Relaxed surfaces of TcTiO4 (I41md)

Miller indices refer to the conventional cell with roughly a = 6.5 Å, c = 6.0 Å. A slab's termination, or an adsorbate's site, needn't be the most stable one. Unless it was free, the lattice is the bulk crystal's, which may come from another functional.

A (100) slab (32 O, 8 Tc and 8 Ti atoms), relaxed in r2SCAN:
48
Lattice="6.0193 0 0 0 6.5503 0 0 0 27.0936" pbc="T T F"
O 1.537 0 7.314
O 4.498 0 7.285
Ti 3.025 0 8.316
Tc 6.003 0 8.487
O 3.076 2.038 8.516
O 5.985 2.035 8.472
O 3.076 4.513 8.516
O 5.985 4.515 8.472
Tc 1.519 3.275 8.713
Ti 4.511 3.275 8.849
O 1.53 0 9.859
O 4.521 0 9.863
O 1.504 3.275 10.593
O 4.555 3.275 10.649
Ti 1.479 0 11.669
Tc 4.516 0 11.792
O 0.047 1.305 11.875
O 2.987 1.281 11.88
Tc 2.991 3.275 11.929
O 0.047 5.245 11.875
O 2.987 5.269 11.88
Ti 5.991 3.275 12.115
O 1.493 3.275 13.219
O 4.531 3.275 13.203
O 1.521 0 13.891
O 4.502 0 13.875
Ti 2.981 0 14.979
Tc 6 0 15.164
O 3.056 1.97 15.219
O 5.997 1.994 15.213
O 3.056 4.581 15.219
O 5.997 4.556 15.213
Tc 1.506 3.275 15.302
Ti 4.488 3.275 15.425
O 1.546 0 16.444
O 4.514 0 16.501
O 1.512 3.275 17.23
O 4.539 3.275 17.235
Ti 1.501 0 18.245
Tc 4.528 0 18.38
O 0.066 1.238 18.578
O 2.975 1.24 18.621
Tc 2.994 3.275 18.606
O 0.066 5.313 18.578
O 2.975 5.31 18.621
Ti 0.016 3.275 18.778
O 1.489 3.275 19.809
O 4.547 3.275 19.779

A (110) slab (24 O, 6 Tc and 6 Ti atoms), relaxed in r2SCAN:
36
Lattice="5.5237 0 0 -2.244 5.0474 0 0 0 28.0954" pbc="T T F"
O 4.157 0.906 7.283
O 0.254 3.373 7.314
Ti -0.962 2.398 8.263
Tc 0.558 5.02 8.28
O 2.753 1.841 9.075
O -1.175 4.265 9.125
O 0.043 1.709 9.656
O 1.649 4.321 9.663
Tc 1.658 2.529 10.53
Ti -2.104 4.982 10.576
O 1.599 0.725 11.44
O 3.244 3.29 11.461
O 4.348 0.713 11.993
O 0.483 3.3 11.992
Tc -1.095 2.512 12.91
Ti 0.622 5.017 12.879
O 2.809 1.704 13.797
O -1.045 4.294 13.781
O 0.077 1.77 14.315
O 1.687 4.228 14.299
Ti 1.744 2.493 15.217
Tc -2.217 5.036 15.185
O 1.605 0.776 16.103
O 3.226 3.238 16.103
O 4.366 0.767 16.634
O 0.477 3.249 16.656
Ti -0.982 2.459 17.52
Tc 2.78 0.006 17.565
O 2.771 1.798 18.432
O -1.079 4.233 18.44
O -0.053 1.742 18.971
O 1.632 4.366 19.02
Tc 1.68 2.497 19.815
Ti -2.084 4.923 19.832
O 1.376 0.851 20.782
O 3.035 3.431 20.813
